Relaxed structures from a DFT study of these cases:
- an O vacancy with added 2 H near the interface of amorphous Al2O3 on amorphous InGaZnO4
- an O vacancy near the interface of amorphous Al2O3 on amorphous InGaZnO4

They can include metastable forms and reference structures, such as a clean host or a free molecule. Learned potentials proposed many of the starting structures, and made any amorphous part.

A periodic cell (Al52Ga20H2In20O157Zn20, charge +4), relaxed in HSE06:
271
Lattice="11 0 0 0 11 0 0 0 25.6374" pbc="T T T"
O 7.522 9.564 0.007
In 9.527 9.728 0.008
O 0.607 9.985 0.085
Ga 7.963 3.558 0.281
Zn 6.687 0.184 0.445
In 2.579 3.979 0.462
Zn 3.531 0.551 0.625
O 5.79 7.372 0.748
O 5.911 3.236 1.022
Ga 5.71 5.48 1.11
In 3.672 7.616 1.089
O 3.851 5.484 1.209
In 0.163 6.224 1.24
O 1.489 7.759 1.163
H 8.506 6.217 1.494
O 3.395 9.796 1.501
O 3.084 2.232 1.632
Zn 10.933 2.934 1.649
O 0.284 0.997 1.719
O 9.061 3.454 1.697
Zn 1.516 9.618 1.845
O 5.607 0.471 1.989
O 9.244 6.582 1.986
O 9.147 10.146 2.102
O 1.006 4.476 2.187
Ga 5.727 2.2 2.512
H 8.455 9.585 2.473
O 6.28 5.594 2.918
Ga 10.432 0.116 3.068
O 4.467 7.911 3.17
In 4.691 10.018 3.168
Ga 2.845 2.026 3.432
Zn 8.69 2.891 3.513
O 0.609 9.757 3.601
O 0.386 6.56 3.662
O 7.027 2.017 3.81
O 4.565 2.731 3.879
Zn 9.422 6.064 3.851
O 6.636 9.504 3.894
O 3.228 0.305 4.021
Ga 1.327 4.825 3.995
Zn 5.037 4.688 4.061
In 6.363 7.416 4.112
O 9.61 1.209 4.217
O 1.518 2.879 4.37
O 3.139 5.118 4.507
Zn 3.492 6.978 4.527
Ga 0.683 8.116 4.575
In 7.753 0.125 4.669
O 9.447 4.245 4.658
O 8.1 6.833 5.119
Zn 2.012 10.377 5.089
O 2.434 8.441 5.17
Ga 5.582 2.343 5.543
Zn 10.884 2.999 5.749
O 6.122 4.148 5.65
O 0.862 4.89 5.887
O 5.039 6.911 5.903
O 8.943 10.099 6.008
O 6.47 0.851 6.094
In 8.179 4.871 6.163
O 10.833 8.09 6.154
In 2.672 3.898 6.376
O 3.989 2.203 6.553
O 1.029 10.635 6.758
In 8.776 8.188 6.895
Zn 0.308 6.33 7.027
O 9.586 2.406 7.115
In 3.881 8.126 7.117
Zn 2.61 0.867 7.24
O 1.316 2.498 7.22
In 9.986 0.334 7.327
O 4.107 10.207 7.302
Zn 5.572 5.295 7.436
O 9.401 6.163 7.488
O 1.877 7.422 7.747
O 6.965 8.71 7.836
Ga 0.858 9.015 7.754
O 3.911 4.417 7.932
In 6.357 10.756 7.854
O 7.36 4.38 7.962
O 8.314 0.309 8.617
In 7.998 2.492 8.648
Ga 4.324 2.666 8.559
O 10.167 8.912 8.569
O 5.978 1.851 8.656
In 0.215 3.008 8.927
O 3.266 1.092 9.1
Zn 8.516 5.476 9.166
O 4.212 8.256 9.171
O 10.839 0.939 9.342
O 5.811 6.081 9.251
O 1.923 9.643 9.293
Ga 3.831 10.127 9.254
O 9.428 3.769 9.693
Zn 2.189 7.595 9.745
In 6.294 8.094 9.736
O 5.611 10.387 9.88
O 1.637 3.928 10.039
Zn 1.555 0.372 10.055
Ga 9.954 7.965 10.195
O 8.277 7.09 10.258
O 4.449 3.397 10.355
Ga 4.654 5.26 10.41
O 0.411 6.919 10.46
In 9.278 0.207 10.607
Zn 5.951 1.324 10.597
O 7.872 1.757 10.757
O 3.157 6.359 10.844
Ga 2.808 3.001 11.199
O 9.707 9.366 11.398
O 2.014 1.404 11.558
In 1.196 5.348 11.68
In 9.111 3.05 11.806
O 3.387 9.319 11.793
O 5.407 5.897 12.038
Ga 4.22 7.479 12.013
O 5.909 8.432 12.004
Zn 7.485 6.38 12.059
O 5.142 1.213 12.303
O 10.931 3.714 12.317
Zn 4.983 10.304 12.414
O 10.056 1.035 12.489
O 8.074 4.656 12.493
O 2.805 4.173 12.572
Ga 0.861 1.261 12.955
Ga 9.8 8.924 13.218
O 8.299 7.773 13.313
Ga 2.277 9.091 13.279
O 0.544 8.273 13.439
Zn 4.328 4.837 13.466
O 3.224 7.351 13.52
Ga 5.946 2.016 13.705
O 0.623 5.629 13.706
O 7.818 2.205 13.78
Ga 6.689 8.463 13.841
O 1.528 10.762 13.779
O 5.867 3.813 14.044
Al 0.049 4.023 14.116
Al 7.709 4.094 14.123
O 6.252 10.215 14.071
O 0.798 2.408 14.339
Al 0.664 7.017 14.703
O 9.523 9.996 14.676
In 9.285 1.087 14.829
O 9.408 3.862 14.87
O 3.147 9.281 15.039
O 7.429 5.6 15.094
O 5.709 7.619 15.244
O 4.107 5.711 15.332
Al 3.646 7.543 15.319
O 5.317 1.461 15.388
Al 1.964 10.495 15.499
O 10.223 7.286 15.659
Al 6.172 10.945 15.679
O 3.059 3.404 15.771
O 1.988 6.813 15.809
Al 5.789 5.729 15.86
Al 1.399 2.524 16.047
O 0.674 4.264 16.029
Al 8.655 6.53 16.015
Al 2.458 5.057 16.058
O 7.798 0.368 16.222
O 2.258 1.009 16.249
Al 9.853 9.016 16.207
O 8.157 8.256 16.321
O 0.569 9.674 16.257
Al 4.593 2.792 16.386
O 10.496 1.898 16.497
Al 9.786 3.608 16.665
O 5.715 4.137 16.79
O 5.563 9.759 16.807
Al 6.515 8.22 16.941
O 8.055 2.884 17.24
O 8.94 5.208 17.206
O 3.964 7.692 17.275
O 6.619 6.398 17.41
Al 7.257 4.406 17.611
O 2.806 10.221 17.712
Al 7.86 1.226 17.753
O 2.513 5.203 17.838
Al 4.224 9.323 17.839
O 4.297 1.979 17.917
Al 1.085 9.631 17.935
O 1.536 2.589 18.002
Al 2.656 1.087 18.076
Al 2.694 6.894 18.245
O 10.108 9.112 18.233
Al 10.87 1.799 18.531
O 10.338 3.557 18.47
O 1.359 8.011 18.507
O 6.479 0.571 18.649
Al 1.139 4.301 18.599
O 0.869 0.215 18.7
O 9.299 0.848 18.686
O 6.744 8.511 18.726
O 0.151 5.795 18.895
Al 9.465 5.102 19.138
Al 10.696 7.5 19.145
Al 7.219 6.803 19.154
O 7.496 4.794 19.334
O 8.966 6.9 19.312
Al 5.128 1.567 19.448
Al 9.453 10.287 19.439
O 4.575 9.361 19.631
Al 6.398 10.002 19.771
O 3.295 0.938 19.861
O 3.425 6.762 19.88
O 1.819 4.186 20.316
O 0.412 1.861 20.374
O 5.984 6.401 20.392
Al 1.027 0.188 20.54
O 6.043 2.828 20.451
O 8.045 10.186 20.453
Al 4.876 7.772 20.686
Al 6.234 4.639 20.807
O 2.126 9.735 20.807
O 10.55 10.211 20.759
Al 3.767 10.529 20.846
O 5.56 0.391 20.867
O 9.803 4.771 20.868
Al 2.948 5.416 20.923
O 0.12 7.605 20.9
Al 1.15 2.987 21.437
O 6.225 8.826 21.447
O 4.371 4.588 21.603
Al 0.002 5.934 21.592
Al 1.823 8.059 21.616
Al 6.632 1.681 21.797
O 1.763 6.176 22.001
O 3.656 8.062 21.994
Al 7.646 9.645 22.074
O 8.331 2.306 22.281
Al 9.062 4.105 22.348
O 7.312 4.81 22.338
O 2.58 2.465 22.444
Al 10.829 9.854 22.427
O 0.872 0.33 22.486
O 3.783 10.901 22.645
O 0.069 3.634 22.666
Al 4.075 3.358 22.829
O 9.206 9.135 22.936
O 6.994 0.089 22.961
O 9.923 5.938 23.045
O 5.573 2.417 23.063
Al 2.382 0.829 23.181
O 0.92 8.667 23.155
Al 5.298 10.743 23.533
Al 4.195 7.797 23.614
Al 6.771 5.776 23.719
Al 9.413 7.45 23.688
O 5.205 6.426 23.77
Al 8.719 1.775 23.926
O 7.706 7.268 24.088
O 5.331 9.092 24.153
O 9.22 3.563 24.361
Al 0.009 3.976 24.367
O 4.019 3.482 24.617
O 9.875 0.646 24.669
O 2.904 7.941 24.759
O 2.201 0.76 24.875
Al 5.512 2.479 24.913
Al 1.184 8.378 24.939
O 5.073 0.732 25.011
O 7.379 1.927 25.122
O 10.361 7.796 25.145
Al 6.555 8.214 25.075
O 0.924 5.218 25.21
O 0.625 2.7 25.428
O 6.989 5.021 25.358
Al 0.552 0.873 25.507

A periodic cell (Al52Ga20H2In20O157Zn20, charge +2), relaxed in HSE06:
271
Lattice="11 0 0 0 11 0 0 0 25.6374" pbc="T T T"
O 7.494 9.391 0.095
O 0.538 10.074 0.169
In 2.49 3.882 0.411
In 9.471 9.642 0.498
O 5.733 7.091 0.607
Zn 3.444 0.582 0.727
Zn 6.404 10.726 0.787
Ga 5.608 5.194 1.03
In 3.653 7.49 1.027
O 5.75 3.108 1.097
O 1.479 7.782 1.122
O 3.768 5.348 1.192
O 8.986 3.897 1.331
In 0.17 6.223 1.379
O 10.95 1.147 1.548
Zn 10.717 3.065 1.52
O 3.413 9.803 1.55
O 2.897 2.225 1.676
O 9.2 6.582 1.923
Zn 1.536 9.611 1.857
O 0.847 4.445 2.312
O 5.684 0.252 2.425
O 8.888 10.36 2.378
Ga 5.962 2.086 2.564
H 9.208 7.282 2.598
Zn 8.295 5.04 2.775
O 6.323 5.398 2.823
Ga 10.361 0.243 3.024
O 4.307 7.647 3.06
O 7.568 1.796 3.371
Ga 2.879 2.088 3.489
O 0.531 9.802 3.504
In 4.267 9.837 3.499
O 0.944 6.788 3.695
H 9.366 8.15 3.693
O 4.708 2.619 3.859
Ga 1.313 4.877 4.043
O 2.961 0.378 4.064
Zn 4.966 4.636 4.051
In 7.421 10.778 4.062
Zn 2.848 7.133 4.235
Ga 10.801 8.164 4.243
In 6.046 7.252 4.286
O 9.252 4.43 4.35
O 6.054 9.304 4.368
O 10.307 1.277 4.51
Zn 8.796 2.6 4.509
O 1.721 3.022 4.553
O 3.176 5.213 4.569
O 2.962 8.842 5.116
Zn 1.709 10.329 5.058
O 7.822 6.923 5.231
O 6.191 4.083 5.525
O 8.735 10.03 5.52
Ga 5.519 2.363 5.63
O 6.559 0.899 5.787
Zn 0.121 3.052 5.856
O 0.829 4.983 5.911
In 8.25 5.055 6.03
O 5.026 6.795 6.117
O 10.829 8.331 6.076
In 2.737 4.088 6.44
In 9.835 0.472 6.465
O 3.958 2.288 6.619
O 9.33 2.601 6.557
In 8.68 8.242 6.683
O 0.915 10.828 6.773
Zn 0.331 6.556 6.886
In 3.907 8.302 6.933
Zn 2.522 1.025 7.287
O 4.243 10.393 7.266
O 1.319 2.693 7.391
O 9.455 6.329 7.425
Zn 5.638 5.468 7.464
In 6.397 10.846 7.595
O 1.844 7.645 7.659
O 7.407 4.51 7.841
Ga 0.822 9.232 7.807
O 7.103 8.876 7.884
O 4.019 4.483 8.002
O 8.508 0.463 8.101
In 8.099 2.582 8.408
O 6.091 1.897 8.539
Ga 4.415 2.732 8.601
O 10.174 9.089 8.689
O 4.24 8.354 9.041
O 3.33 1.195 9.139
Zn 8.57 5.538 9.062
Ga 3.927 10.249 9.136
In 0.369 3.082 9.223
O 5.936 6.165 9.338
O 2.007 9.781 9.27
O 9.451 3.763 9.535
Zn 2.326 7.664 9.624
O 0.022 1.101 9.654
In 6.309 8.201 9.702
O 5.709 10.44 9.784
In 9.399 10.916 9.951
O 1.907 3.977 10.122
Ga 10.05 7.921 10.19
Zn 1.704 0.402 10.254
O 8.389 7.072 10.261
O 4.63 3.44 10.406
O 0.558 6.947 10.418
Zn 6.16 1.253 10.524
O 8.1 1.49 10.54
Ga 4.769 5.312 10.451
O 3.27 6.449 10.814
Ga 3.021 2.996 11.308
O 9.789 9.401 11.33
In 1.363 5.403 11.658
O 2.199 1.431 11.764
In 9.131 2.785 11.776
O 3.365 9.383 11.887
Zn 7.597 6.285 12
Ga 4.253 7.556 12.024
O 5.898 8.534 11.95
O 10.93 3.725 12.085
O 5.497 5.973 12.091
O 5.253 1.262 12.22
O 8.141 4.514 12.41
Zn 4.982 10.373 12.408
O 2.934 4.255 12.6
O 10.159 1.153 12.853
Ga 0.984 1.295 13.136
Ga 9.807 8.936 13.117
O 8.301 7.771 13.219
O 0.552 8.252 13.442
Ga 2.279 9.115 13.373
Zn 4.421 4.95 13.503
O 3.277 7.351 13.539
Ga 5.953 2.045 13.695
O 0.627 5.571 13.662
O 7.813 2.189 13.773
Al 10.978 3.977 13.848
Ga 6.695 8.457 13.772
O 5.909 3.838 14.05
O 1.509 10.751 13.961
Al 7.769 4.071 14.08
O 6.236 10.204 14.066
O 1.013 2.654 14.346
O 9.49 9.93 14.601
Al 0.656 6.951 14.667
In 9.302 1.051 14.825
O 9.489 3.869 14.833
O 7.477 5.582 15.057
O 3.095 9.228 15.135
O 5.761 7.623 15.229
Al 3.655 7.51 15.35
O 5.32 1.458 15.368
O 4.156 5.708 15.39
O 10.206 7.215 15.605
Al 1.929 10.426 15.704
Al 6.174 10.934 15.669
O 1.985 6.753 15.759
O 3.069 3.406 15.864
Al 5.853 5.687 15.865
Al 9.833 8.952 16.046
Al 1.386 2.543 16.117
Al 2.495 5.054 16.135
Al 8.651 6.476 16.076
O 7.814 0.292 16.228
O 2.211 1.006 16.315
O 10.527 1.883 16.425
Al 4.598 2.759 16.417
O 0.701 4.266 16.442
O 8.206 8.233 16.387
O 0.446 9.649 16.412
Al 9.853 3.583 16.684
O 5.756 4.091 16.804
O 5.535 9.761 16.803
Al 6.519 8.224 16.929
O 8.084 2.777 17.208
O 8.927 5.127 17.213
O 3.97 7.684 17.286
O 6.663 6.393 17.38
Al 7.308 4.28 17.623
O 2.698 10.157 17.694
Al 7.901 1.136 17.775
Al 4.18 9.329 17.831
O 4.275 1.892 17.905
O 2.6 5.23 17.892
Al 2.61 1.034 18.148
O 1.519 2.525 18.127
Al 0.96 9.561 18.124
Al 2.757 6.894 18.332
Al 1.124 4.32 18.477
O 10.261 3.474 18.562
O 1.38 7.929 18.598
O 10.19 9.056 18.611
O 6.488 0.521 18.67
Al 10.882 1.788 18.718
O 6.75 8.492 18.714
O 9.318 0.798 18.765
O 0.837 0.18 18.887
O 0.092 5.723 18.915
Al 7.216 6.784 19.132
O 7.471 4.676 19.34
Al 9.455 5.016 19.274
Al 10.69 7.407 19.303
Al 5.073 1.451 19.429
O 8.934 6.796 19.389
O 4.561 9.338 19.614
Al 9.486 10.288 19.657
Al 6.389 9.951 19.777
O 3.362 0.814 19.873
O 3.516 6.75 19.922
O 1.874 4.263 20.262
O 5.975 6.367 20.335
O 5.913 2.779 20.388
O 0.416 1.902 20.523
O 7.997 10.14 20.51
Al 6.112 4.601 20.705
Al 4.87 7.748 20.698
Al 0.935 0.194 20.764
O 5.579 0.304 20.913
O 2.015 9.752 20.863
Al 2.972 5.454 20.971
O 0.108 7.438 21.026
Al 3.719 10.381 20.95
O 9.735 4.702 21.06
O 10.41 10.364 21.115
Al 1.336 3.047 21.413
O 6.216 8.735 21.447
O 4.383 4.55 21.604
Al 6.485 1.662 21.688
Al 1.675 8.143 21.742
Al 0.16 5.756 21.838
O 3.651 8.322 21.947
O 1.942 6.321 22.097
Al 7.633 9.492 22.093
O 8.187 2.107 22.172
Al 8.733 3.859 22.226
O 7.143 4.695 22.225
O 2.721 2.39 22.357
O 0.947 0.421 22.625
O 0.643 4.066 22.624
Al 4.125 3.316 22.846
O 3.827 10.887 22.762
Al 10.637 10.141 22.861
O 9.091 8.996 22.975
O 5.552 2.259 23.088
O 7.062 10.96 23.095
Al 2.462 0.88 23.268
O 0.804 8.809 23.266
O 10.286 6.033 23.362
O 5.129 6.497 23.526
Al 6.615 5.694 23.591
Al 4.15 7.898 23.561
Al 8.335 1.146 23.705
Al 5.323 10.755 23.685
Al 9.427 7.442 23.814
O 9.238 3.776 23.947
O 7.704 7.027 24.119
Al 10.975 4.309 24.212
O 5.375 9.066 24.213
O 9.833 0.312 24.258
O 4.013 3.4 24.616
O 2.877 8.022 24.736
O 2.168 0.879 24.956
O 7.459 1.93 25.027
Al 5.598 2.498 24.992
O 6.619 4.613 25.03
Al 1.122 8.428 25.001
Al 6.571 8.042 25.067
O 5.143 0.694 25.211
O 0.362 2.773 25.225
O 10.292 7.89 25.299
Al 0.438 0.956 25.416
Ga 8.152 3.607 25.435
O 0.978 5.237 25.359

A periodic cell (Al52Ga20H2In20O157Zn20, charge +2), relaxed in HSE06:
271
Lattice="11 0 0 0 11 0 0 0 25.6374" pbc="T T T"
O 7.541 9.45 0.036
O 0.579 10.074 0.121
In 2.682 3.974 0.441
In 9.505 9.685 0.481
Zn 3.475 0.588 0.726
O 5.835 7.231 0.698
Zn 6.456 10.727 0.826
In 3.729 7.576 1.03
O 5.788 3.109 1.072
Ga 5.776 5.337 1.104
O 1.54 7.827 1.119
O 3.921 5.434 1.214
Zn 10.995 3.03 1.433
In 0.298 6.244 1.367
O 9.082 3.497 1.482
H 9.183 5.023 1.549
O 0.126 1.097 1.553
O 3.41 9.832 1.564
O 2.976 2.258 1.665
O 9.268 6.012 1.676
Zn 1.528 9.677 1.854
O 1.007 4.441 2.263
O 8.854 10.5 2.313
O 5.655 0.252 2.427
Ga 5.863 2.098 2.543
O 6.384 5.519 2.919
Ga 10.355 0.296 3.014
O 4.275 7.707 3.085
H 9.422 7.938 3.216
Zn 8.416 5.953 3.402
O 7.391 1.887 3.489
Ga 2.857 2.094 3.482
Zn 8.912 2.936 3.454
O 0.457 9.807 3.481
In 4.243 9.874 3.53
O 0.924 6.769 3.605
O 4.665 2.653 3.875
Ga 1.349 4.887 4.024
O 2.88 0.379 4.059
Zn 5 4.665 4.056
Ga 10.696 8.129 4.09
In 7.397 10.861 4.082
Zn 2.797 7.153 4.205
O 10.142 1.478 4.383
O 9.38 4.506 4.392
In 5.954 7.307 4.358
O 6.045 9.35 4.401
O 1.696 3.035 4.521
O 3.196 5.241 4.562
O 7.834 6.799 5.109
O 2.913 8.845 5.114
Zn 1.625 10.29 5.058
O 8.771 10.053 5.436
Ga 5.539 2.373 5.618
O 6.186 4.102 5.566
Zn 0.015 3.114 5.728
O 6.515 0.876 5.824
O 0.852 5.016 5.888
O 10.695 8.222 5.901
In 8.275 4.795 6.112
O 5.008 6.839 6.173
In 9.691 0.638 6.372
In 2.713 4.068 6.42
O 3.967 2.292 6.608
In 8.655 8.22 6.624
O 0.801 10.835 6.736
O 9.391 2.731 6.778
Zn 0.267 6.575 6.832
In 3.811 8.312 6.949
Zn 2.513 1.015 7.233
O 1.29 2.666 7.285
O 4.141 10.406 7.271
O 9.384 6.284 7.396
Zn 5.606 5.457 7.47
O 1.733 7.722 7.644
In 6.337 10.832 7.607
O 7.056 8.842 7.808
O 7.337 4.476 7.924
Ga 0.771 9.327 7.869
O 3.974 4.486 7.994
O 8.443 0.455 8.076
In 8.053 2.565 8.517
O 6.041 1.879 8.582
Ga 4.379 2.734 8.592
O 10.106 9.073 8.661
O 4.165 8.369 9.044
O 3.279 1.201 9.129
In 0.294 3.091 9.062
Zn 8.537 5.539 9.074
Ga 3.864 10.263 9.152
O 5.869 6.182 9.334
O 1.938 9.813 9.312
O 10.961 1.129 9.624
O 9.423 3.788 9.613
Zn 2.256 7.669 9.624
In 6.266 8.2 9.668
O 5.684 10.413 9.749
In 9.363 10.909 9.913
O 1.799 3.96 10.082
Zn 1.644 0.473 10.243
O 8.329 7.087 10.249
Ga 9.994 7.923 10.183
O 4.563 3.451 10.394
Ga 4.708 5.318 10.444
O 0.5 6.949 10.41
Zn 6.125 1.225 10.534
O 8.075 1.483 10.55
O 3.216 6.461 10.808
Ga 2.94 3.02 11.267
O 9.76 9.41 11.314
In 1.291 5.392 11.641
O 2.183 1.439 11.77
In 9.142 2.802 11.763
O 3.352 9.391 11.883
Zn 7.553 6.282 11.995
Ga 4.224 7.556 12.017
O 5.876 8.53 11.954
O 10.92 3.733 12.135
O 5.455 5.969 12.081
O 5.252 1.243 12.231
O 8.124 4.519 12.412
Zn 4.961 10.362 12.449
O 2.893 4.275 12.565
O 10.149 1.158 12.853
Ga 0.971 1.307 13.141
Ga 9.792 8.944 13.107
O 8.291 7.77 13.21
O 0.539 8.264 13.435
Ga 2.266 9.125 13.369
Zn 4.387 4.932 13.491
O 3.26 7.364 13.54
Ga 5.949 2.048 13.696
O 0.627 5.581 13.679
O 7.806 2.196 13.782
Ga 6.685 8.453 13.768
Al 10.978 3.989 13.887
O 5.892 3.842 14.048
O 1.503 10.761 13.962
Al 7.762 4.072 14.082
O 6.235 10.2 14.077
O 1.009 2.654 14.364
O 9.484 9.934 14.598
Al 0.659 6.968 14.668
In 9.301 1.061 14.825
O 9.479 3.871 14.852
O 7.475 5.582 15.062
O 3.097 9.238 15.132
O 5.759 7.619 15.233
Al 3.653 7.516 15.346
O 5.323 1.458 15.372
O 4.149 5.709 15.381
O 10.208 7.222 15.606
Al 1.93 10.434 15.698
Al 6.183 10.938 15.676
O 1.983 6.766 15.768
O 3.07 3.409 15.867
Al 5.846 5.686 15.86
Al 9.831 8.956 16.041
Al 1.387 2.543 16.128
Al 2.491 5.059 16.131
Al 8.657 6.475 16.075
O 7.822 0.303 16.233
O 2.219 1.008 16.319
O 10.527 1.885 16.441
Al 4.602 2.764 16.416
O 0.699 4.269 16.447
O 8.207 8.231 16.39
O 0.448 9.651 16.408
Al 9.849 3.584 16.701
O 5.758 4.094 16.805
O 5.547 9.763 16.811
Al 6.52 8.217 16.932
O 8.087 2.792 17.227
O 8.936 5.137 17.224
O 3.979 7.688 17.282
O 6.663 6.385 17.389
Al 7.308 4.3 17.631
O 2.708 10.159 17.7
Al 7.915 1.145 17.779
Al 4.189 9.331 17.831
O 4.288 1.899 17.909
O 2.602 5.231 17.887
Al 2.623 1.037 18.147
O 1.526 2.523 18.127
Al 0.969 9.557 18.117
Al 2.767 6.894 18.324
Al 1.136 4.318 18.486
O 10.271 3.475 18.58
O 1.391 7.928 18.601
O 10.202 9.053 18.612
O 6.505 0.527 18.673
Al 10.894 1.787 18.723
O 6.754 8.485 18.719
O 9.33 0.801 18.772
O 0.849 0.173 18.891
O 0.11 5.715 18.957
Al 7.231 6.781 19.14
Al 9.463 5.016 19.299
Al 10.704 7.408 19.314
Al 5.094 1.465 19.431
O 7.483 4.684 19.355
O 8.949 6.8 19.397
O 4.574 9.343 19.616
Al 9.509 10.29 19.656
Al 6.409 9.952 19.777
O 3.373 0.831 19.876
O 3.544 6.742 19.904
O 1.923 4.238 20.252
O 5.941 2.782 20.41
O 6.004 6.372 20.363
O 0.446 1.892 20.527
O 8.02 10.136 20.507
Al 6.147 4.61 20.741
Al 4.889 7.75 20.686
Al 0.966 0.184 20.763
O 5.596 0.308 20.905
O 2.057 9.745 20.878
Al 3.75 10.405 20.937
Al 3 5.447 20.957
O 0.125 7.446 21.038
O 9.72 4.724 21.093
O 10.439 10.36 21.112
Al 1.371 3.038 21.409
O 6.232 8.742 21.445
O 4.416 4.567 21.619
Al 6.526 1.647 21.691
Al 1.711 8.126 21.745
Al 0.171 5.757 21.841
O 3.68 8.253 21.961
O 1.956 6.296 22.08
Al 7.665 9.473 22.089
O 8.223 2.116 22.196
Al 8.759 3.869 22.287
O 7.154 4.686 22.291
O 2.756 2.397 22.368
O 0.975 0.41 22.633
O 0.637 4.049 22.6
O 3.855 10.874 22.748
Al 4.173 3.313 22.839
Al 10.667 10.125 22.853
O 9.134 8.993 22.969
O 5.576 2.221 23.091
O 7.09 10.958 23.069
Al 2.499 0.873 23.255
O 0.831 8.791 23.267
O 10.351 6.039 23.395
Al 4.2 7.873 23.572
Al 8.36 1.124 23.703
Al 6.702 5.694 23.68
O 5.202 6.486 23.676
Al 5.353 10.755 23.672
Al 9.488 7.451 23.836
O 9.254 3.817 24.022
O 7.759 7.076 24.108
Al 0.03 4.284 24.211
O 5.407 9.071 24.192
O 9.854 0.291 24.257
O 4.106 3.429 24.607
O 2.922 8.028 24.735
O 2.228 0.879 24.943
O 7.471 1.911 25.016
Al 5.621 2.443 25.003
Al 6.618 8.08 25.047
Al 1.17 8.445 25
O 0.352 2.715 25.149
O 5.172 0.666 25.217
O 6.823 4.736 25.199
O 1.085 5.178 25.349
O 10.327 7.896 25.343
Al 0.492 0.929 25.371
Ga 8.213 3.524 25.54
